Relaxed structures from a DFT study of Se on Si's site next to interstitial H in Si (Fd-3m)

They can include metastable forms, forms that only their symmetry keeps from distorting, and reference structures, such as a clean host or a free molecule. Many lattices were held, and may come from another functional. Learned potentials proposed many of the starting structures, and made any amorphous part.

A supercell with the defect (1 H, 1 Se and 215 Si atoms, net moment 1 μB), relaxed in r2SCAN:
217
Lattice="16.3327 0 0 0 0 16.3327 0 -16.3327 0" pbc="T T T"
Si 0.682 -15.651 0.679
Si 6.123 -15.655 0.683
Si 11.562 -15.652 0.686
Si 3.402 -12.931 0.679
Si 8.844 -12.933 0.683
Si 14.289 -12.927 0.684
Si 0.678 -10.21 0.683
Si 6.125 -10.208 0.681
Si 11.566 -10.21 0.683
Si 3.4 -7.489 0.683
Si 8.849 -7.484 0.678
Si 14.288 -7.509 0.704
Si 0.681 -4.771 0.686
Si 6.123 -4.766 0.683
Si 11.571 -4.761 0.681
Si 3.406 -2.044 0.684
Si 8.824 -2.045 0.704
Si 14.287 -2.045 0.687
Si 4.765 -14.289 2.039
Si 10.206 -14.29 2.046
Si 15.654 -14.29 2.039
Si 2.044 -11.568 2.039
Si 7.486 -11.568 2.041
Si 12.929 -11.568 2.044
Si 4.765 -8.847 2.041
Si 10.208 -8.846 2.042
Si 2.043 -6.126 2.046
Si 7.487 -6.125 2.042
Si 12.929 -6.127 2.044
Si 4.765 -3.404 2.044
Si 10.206 -3.404 2.045
Si 15.654 -3.404 2.042
Si 2.043 -0.679 2.039
Si 12.928 -0.679 2.043
Si 15.652 -8.859 2.055
Si 7.473 -0.68 2.055
Si 3.404 -15.652 3.398
Si 8.845 -15.655 3.405
Si 14.29 -15.651 3.399
Si 0.681 -12.929 3.398
Si 6.125 -12.93 3.402
Si 11.567 -12.929 3.404
Si 3.402 -10.207 3.402
Si 8.846 -10.208 3.403
Si 14.288 -10.213 3.408
Si 0.678 -7.487 3.405
Si 6.125 -7.486 3.403
Si 11.567 -7.486 3.405
Si 3.403 -4.766 3.404
Si 8.847 -4.766 3.405
Si 14.291 -4.765 3.402
Si 0.682 -2.042 3.399
Si 6.119 -2.045 3.408
Si 11.567 -2.042 3.402
Si 2.047 -14.286 4.755
Si 7.488 -14.29 4.763
Si 12.932 -14.289 4.759
Si 4.766 -11.567 4.761
Si 10.208 -11.568 4.764
Si 15.655 -11.568 4.761
Si 2.043 -8.845 4.763
Si 7.487 -8.846 4.764
Si 12.93 -8.848 4.763
Si 4.765 -6.125 4.764
Si 10.207 -6.126 4.767
Si 15.651 -6.123 4.763
Si 2.044 -3.4 4.759
Si 7.485 -3.403 4.763
Si 12.928 -3.405 4.759
Si 4.765 -0.678 4.761
Si 10.208 -0.681 4.763
Si 15.653 -0.679 4.756
Si 6.128 -15.652 6.123
Si 0.685 -15.648 6.112
Si 11.573 -15.648 6.121
Si 3.404 -12.929 6.122
Si 8.848 -12.931 6.125
Si 14.286 -12.923 6.117
Si 0.681 -10.205 6.123
Si 6.126 -10.207 6.125
Si 11.568 -10.208 6.125
Si 3.402 -7.485 6.126
Si 8.845 -7.487 6.129
Si 14.29 -7.489 6.122
Si 0.684 -4.759 6.122
Si 6.125 -4.765 6.125
Si 11.569 -4.764 6.126
Si 3.41 -2.047 6.117
Si 8.843 -2.043 6.122
Si 14.29 -2.042 6.115
Si 4.77 -14.287 7.479
Si 10.213 -14.292 7.485
Si 15.672 -14.266 7.459
Si 2.047 -11.563 7.48
Si 7.488 -11.568 7.484
Si 12.932 -11.565 7.483
Si 4.764 -8.845 7.485
Si 10.208 -8.85 7.486
Si 15.654 -8.846 7.484
Si 2.041 -6.12 7.485
Si 7.483 -6.125 7.486
Si 12.928 -6.131 7.481
Si 4.768 -3.401 7.483
Si 10.201 -3.405 7.481
Si 15.643 -3.405 7.478
Si 2.066 -0.659 7.46
Si 7.487 -0.679 7.484
Si 12.926 -0.69 7.476
Si 8.847 -15.651 8.845
Si 3.414 -15.649 8.842
Si 14.237 -15.573 8.765
Si 0.684 -12.919 8.842
Si 6.128 -12.93 8.846
Si 11.573 -12.928 8.842
Si 3.404 -10.206 8.846
Si 8.845 -10.209 8.85
Si 14.29 -10.205 8.846
Si 0.682 -7.486 8.845
Si 6.123 -7.487 8.849
Si 11.563 -7.49 8.849
Si 3.405 -4.76 8.841
Si 8.843 -4.769 8.849
Si 14.299 -4.778 8.836
Si 0.759 -2.092 8.768
Si 6.128 -2.043 8.846
Si 11.555 -2.034 8.836
Si 12.873 -3.46 10.141
Si 2.067 -14.266 10.186
Si 7.487 -14.291 10.206
Si 12.925 -14.283 10.217
Si 4.766 -11.568 10.205
Si 10.208 -11.569 10.208
Si 15.652 -11.563 10.206
Si 7.474 -8.858 10.209
Si 2.043 -8.846 10.206
Si 12.929 -8.848 10.208
Si 10.174 -6.159 10.209
Si 4.764 -6.124 10.208
Si 15.652 -6.132 10.209
Si 2.049 -3.407 10.217
Si 7.485 -3.404 10.208
Si 4.77 -0.681 10.206
Si 10.201 -0.681 10.21
Se 15.699 -0.634 10.162
Si 11.533 -4.8 11.548
Si 6.127 -15.653 11.569
Si 0.762 -15.573 11.622
Si 11.553 -15.639 11.564
Si 3.41 -12.923 11.573
Si 8.842 -12.927 11.569
Si 14.288 -12.922 11.57
Si 0.681 -10.206 11.569
Si 6.12 -10.213 11.572
Si 11.567 -10.208 11.57
Si 3.406 -7.491 11.569
Si 8.825 -7.508 11.576
Si 14.288 -7.492 11.573
Si 0.694 -4.78 11.564
Si 6.126 -4.766 11.57
Si 3.412 -2.045 11.57
Si 8.841 -2.045 11.573
Si 13.864 -2.468 11.997
Si 4.767 -14.29 12.927
Si 10.199 -14.284 12.934
Si 15.642 -14.283 12.933
Si 2.043 -11.566 12.927
Si 7.484 -11.568 12.93
Si 12.926 -11.565 12.933
Si 10.206 -8.85 12.933
Si 4.765 -8.849 12.931
Si 15.653 -8.849 12.932
Si 2.049 -6.134 12.933
Si 7.483 -6.126 12.933
Si 12.934 -6.123 12.928
Si 4.768 -3.407 12.933
Si 10.21 -3.399 12.928
H 12.988 -3.345 12.873
Si 2.051 -0.691 12.934
Si 7.484 -0.68 12.932
Si 15.72 -3.461 12.988
Si 12.871 -0.612 12.988
Si 8.84 -15.653 14.298
Si 3.405 -15.649 14.287
Si 14.296 -15.64 14.306
Si 0.684 -12.928 14.286
Si 6.123 -12.93 14.292
Si 11.567 -12.93 14.293
Si 3.403 -10.21 14.292
Si 8.846 -10.211 14.294
Si 14.29 -10.208 14.293
Si 0.681 -7.492 14.297
Si 6.122 -7.487 14.294
Si 11.572 -7.486 14.289
Si 3.403 -4.766 14.292
Si 8.847 -4.761 14.289
Si 14.315 -4.801 14.329
Si 0.693 -2.036 14.306
Si 6.125 -2.044 14.293
Si 11.531 -2.018 14.329
Si 2.041 -14.292 15.647
Si 10.211 -6.122 15.649
Si 7.481 -14.29 15.653
Si 12.926 -14.285 15.659
Si 4.764 -11.569 15.651
Si 10.205 -11.57 15.656
Si 15.652 -11.569 15.651
Si 2.043 -8.852 15.653
Si 7.486 -8.847 15.652
Si 12.929 -8.85 15.655
Si 15.655 -6.16 15.687
Si 4.763 -6.127 15.655
Si 2.048 -3.407 15.659
Si 7.483 -3.404 15.655
Si 12.933 -3.4 15.651
Si 4.765 -0.681 15.651
Si 10.172 -0.678 15.687
Si 15.651 -0.682 15.658

A supercell with the defect (1 H, 1 Se and 63 Si atoms, net moment 1 μB), relaxed in r2SCAN:
65
Lattice="10.8884 0 0 0 0 10.8885 0 -10.8885 0" pbc="T T T"
Si 0.666 -10.194 0.675
Si 6.195 -10.14 0.742
Si 3.399 -7.49 0.684
Si 8.835 -7.498 0.687
Si 0.65 -4.794 0.657
Si 6.138 -4.778 0.675
Si 8.844 -2.045 0.684
Si 2.978 -2.467 1.108
Si 4.761 -8.841 2.048
Si 10.206 -8.84 2.041
Si 2.048 -6.117 2.035
Si 7.493 -6.128 2.041
Si 10.215 -3.397 2.035
H 2.102 -3.345 1.984
Si 7.493 -0.684 2.049
Si 4.833 -3.457 2.096
Si 1.986 -0.612 2.095
Si 3.407 -10.196 3.416
Si 8.848 -10.208 3.404
Si 0.686 -7.482 3.396
Si 6.125 -7.485 3.404
Si 3.427 -4.795 3.434
Si 8.851 -4.759 3.397
Si 0.648 -2.017 3.434
Si 6.137 -2.036 3.417
Si 2.042 -8.839 4.765
Si 7.491 -8.842 4.753
Si 4.773 -6.148 4.787
Si 10.215 -6.118 4.756
Si 2.048 -3.397 4.755
Si 7.494 -3.402 4.765
Si 4.763 -0.681 4.767
Si 10.184 -0.671 4.787
Si 0.678 -10.206 6.123
Si 6.128 -10.204 6.118
Si 3.397 -7.498 6.137
Si 8.85 -7.482 6.12
Si 0.686 -4.758 6.12
Si 6.126 -4.765 6.124
Si 3.398 -2.045 6.129
Si 8.835 -2.047 6.137
Si 4.782 -8.836 7.474
Si 10.217 -8.841 7.48
Si 2.043 -6.126 7.479
Si 7.492 -6.115 7.48
Si 4.761 -3.409 7.479
Si 10.207 -3.401 7.479
Si 2.033 -0.683 7.478
Si 7.496 -0.662 7.474
Si 8.852 -10.203 8.842
Si 3.341 -10.14 8.777
Si 0.679 -7.484 8.846
Si 6.129 -7.48 8.842
Si 3.409 -4.777 8.835
Si 8.849 -4.765 8.845
Si 6.192 -2.1 8.779
Si 0.667 -2.034 8.835
Si 1.989 -3.455 10.141
Si 2.034 -8.839 10.21
Si 7.497 -8.836 10.19
Si 4.765 -6.128 10.208
Si 10.185 -6.147 10.2
Si 7.493 -3.409 10.21
Si 10.204 -0.679 10.207
Se 4.797 -0.649 10.175

A supercell with the defect (1 H, 1 Se and 63 Si atoms, net moment 1 μB), relaxed in HSE06:
65
Lattice="10.8884 0 0 0 0 10.8885 0 -10.8885 0" pbc="T T T"
Si 0.666 -10.195 0.675
Si 6.193 -10.143 0.737
Si 3.399 -7.49 0.684
Si 8.835 -7.498 0.686
Si 0.652 -4.792 0.658
Si 6.138 -4.778 0.675
Si 8.844 -2.045 0.684
Si 2.968 -2.477 1.117
Si 4.761 -8.841 2.047
Si 10.207 -8.839 2.041
Si 2.049 -6.115 2.034
Si 7.494 -6.127 2.041
H 2.087 -3.357 1.998
Si 10.218 -3.396 2.035
Si 7.494 -0.685 2.048
Si 4.833 -3.457 2.095
Si 1.987 -0.613 2.095
Si 3.407 -10.196 3.417
Si 8.848 -10.207 3.403
Si 0.686 -7.481 3.396
Si 6.125 -7.485 3.403
Si 3.427 -4.794 3.433
Si 8.851 -4.758 3.396
Si 0.649 -2.018 3.434
Si 6.137 -2.036 3.417
Si 2.042 -8.838 4.764
Si 7.492 -8.841 4.752
Si 4.772 -6.147 4.786
Si 10.216 -6.117 4.755
Si 2.048 -3.396 4.754
Si 7.494 -3.402 4.765
Si 4.764 -0.68 4.767
Si 10.184 -0.671 4.787
Si 0.679 -10.206 6.123
Si 6.129 -10.203 6.117
Si 3.397 -7.498 6.137
Si 8.85 -7.482 6.12
Si 0.687 -4.757 6.12
Si 6.126 -4.765 6.124
Si 3.398 -2.045 6.128
Si 8.835 -2.047 6.137
Si 4.783 -8.835 7.473
Si 10.219 -8.84 7.479
Si 2.043 -6.125 7.479
Si 7.493 -6.115 7.479
Si 4.761 -3.408 7.479
Si 10.208 -3.401 7.478
Si 2.034 -0.683 7.477
Si 7.497 -0.661 7.473
Si 8.853 -10.203 8.841
Si 3.346 -10.142 8.778
Si 0.679 -7.484 8.846
Si 6.129 -7.48 8.842
Si 3.41 -4.777 8.836
Si 8.849 -4.765 8.845
Si 6.191 -2.095 8.781
Si 0.666 -2.034 8.835
Si 1.989 -3.454 10.14
Si 2.035 -8.84 10.21
Si 7.497 -8.835 10.189
Si 4.766 -6.128 10.207
Si 10.186 -6.146 10.202
Si 7.493 -3.409 10.211
Si 10.204 -0.678 10.207
Se 4.798 -0.647 10.173

A supercell with the defect (1 H, 1 Se and 63 Si atoms, net moment 1 μB), relaxed in PBEsol:
65
Lattice="10.8884 0 0 0 0 10.8885 0 -10.8885 0" pbc="T T T"
Si 0.666 -10.193 0.673
Si 6.187 -10.148 0.73
Si 3.399 -7.49 0.684
Si 8.83 -7.503 0.688
Si 0.655 -4.789 0.658
Si 6.141 -4.779 0.673
Si 8.844 -2.045 0.684
Si 2.968 -2.476 1.117
Si 4.761 -8.842 2.046
Si 10.208 -8.838 2.042
Si 2.051 -6.111 2.032
Si 7.496 -6.126 2.041
H 2.069 -3.376 2.015
Si 10.221 -3.393 2.033
Si 7.493 -0.684 2.047
Si 4.839 -3.457 2.096
Si 1.987 -0.608 2.096
Si 3.409 -10.194 3.418
Si 8.849 -10.207 3.401
Si 0.689 -7.478 3.393
Si 6.125 -7.484 3.401
Si 3.427 -4.792 3.431
Si 8.854 -4.755 3.393
Si 0.651 -2.018 3.432
Si 6.139 -2.035 3.419
Si 7.495 -8.838 4.747
Si 2.041 -8.836 4.763
Si 4.772 -6.149 4.788
Si 10.218 -6.114 4.753
Si 2.05 -3.394 4.75
Si 7.496 -3.403 4.763
Si 4.765 -0.679 4.768
Si 10.183 -0.672 4.789
Si 0.681 -10.205 6.122
Si 6.133 -10.2 6.113
Si 3.395 -7.502 6.142
Si 8.853 -7.48 6.117
Si 0.69 -4.755 6.117
Si 6.127 -4.763 6.122
Si 3.398 -2.046 6.128
Si 8.831 -2.049 6.142
Si 4.79 -8.839 7.476
Si 10.222 -8.837 7.476
Si 2.042 -6.124 7.478
Si 7.496 -6.111 7.476
Si 4.761 -3.408 7.479
Si 10.209 -3.402 7.478
Si 2.035 -0.682 7.477
Si 7.494 -0.654 7.476
Si 8.857 -10.199 8.837
Si 3.351 -10.147 8.783
Si 0.681 -7.482 8.846
Si 6.133 -7.476 8.838
Si 3.411 -4.779 8.834
Si 8.85 -4.764 8.845
Si 6.185 -2.09 8.786
Si 0.665 -2.032 8.833
Si 1.99 -3.454 10.134
Si 2.036 -8.839 10.209
Si 7.494 -8.838 10.181
Si 4.767 -6.129 10.207
Si 10.184 -6.148 10.203
Si 7.494 -3.408 10.21
Se 4.762 -0.683 10.209
Si 10.203 -0.677 10.206

A supercell with the defect (1 H, 1 Se and 63 Si atoms, net moment 1 μB), relaxed in RPBE:
65
Lattice="10.8884 0 0 0 0 10.8885 0 -10.8885 0" pbc="T T T"
Si 0.666 -10.193 0.673
Si 6.191 -10.144 0.738
Si 3.399 -7.489 0.684
Si 8.832 -7.501 0.688
Si 0.654 -4.789 0.656
Si 6.141 -4.779 0.673
Si 8.844 -2.045 0.684
Si 2.974 -2.47 1.111
Si 4.761 -8.84 2.049
Si 10.207 -8.839 2.042
Si 2.05 -6.113 2.034
Si 7.494 -6.127 2.042
H 2.084 -3.361 2
Si 10.219 -3.395 2.034
Si 7.495 -0.685 2.05
Si 4.838 -3.456 2.095
Si 1.987 -0.607 2.095
Si 3.409 -10.194 3.418
Si 8.849 -10.207 3.403
Si 0.688 -7.479 3.394
Si 6.126 -7.484 3.402
Si 3.427 -4.792 3.431
Si 8.853 -4.756 3.394
Si 0.651 -2.018 3.432
Si 6.139 -2.035 3.419
Si 2.041 -8.837 4.764
Si 7.493 -8.84 4.75
Si 4.772 -6.149 4.787
Si 10.216 -6.116 4.755
Si 2.049 -3.395 4.753
Si 7.495 -3.403 4.764
Si 4.764 -0.68 4.768
Si 10.184 -0.672 4.788
Si 0.68 -10.205 6.122
Si 6.131 -10.202 6.115
Si 3.396 -7.501 6.14
Si 8.851 -7.481 6.119
Si 0.688 -4.756 6.118
Si 6.127 -4.764 6.122
Si 3.399 -2.045 6.128
Si 8.833 -2.048 6.14
Si 4.786 -8.838 7.476
Si 10.22 -8.839 7.478
Si 2.042 -6.125 7.478
Si 7.494 -6.113 7.478
Si 4.762 -3.41 7.477
Si 10.208 -3.403 7.478
Si 2.033 -0.682 7.476
Si 7.494 -0.658 7.476
Si 8.855 -10.201 8.839
Si 3.344 -10.143 8.781
Si 0.679 -7.482 8.845
Si 6.131 -7.478 8.84
Si 3.411 -4.779 8.833
Si 8.85 -4.765 8.845
Si 6.189 -2.097 8.783
Si 0.665 -2.032 8.832
Si 1.991 -3.453 10.134
Si 2.034 -8.837 10.21
Si 7.495 -8.838 10.186
Si 4.766 -6.129 10.207
Si 10.185 -6.147 10.202
Si 7.495 -3.41 10.21
Se 4.767 -0.677 10.204
Si 10.203 -0.678 10.207
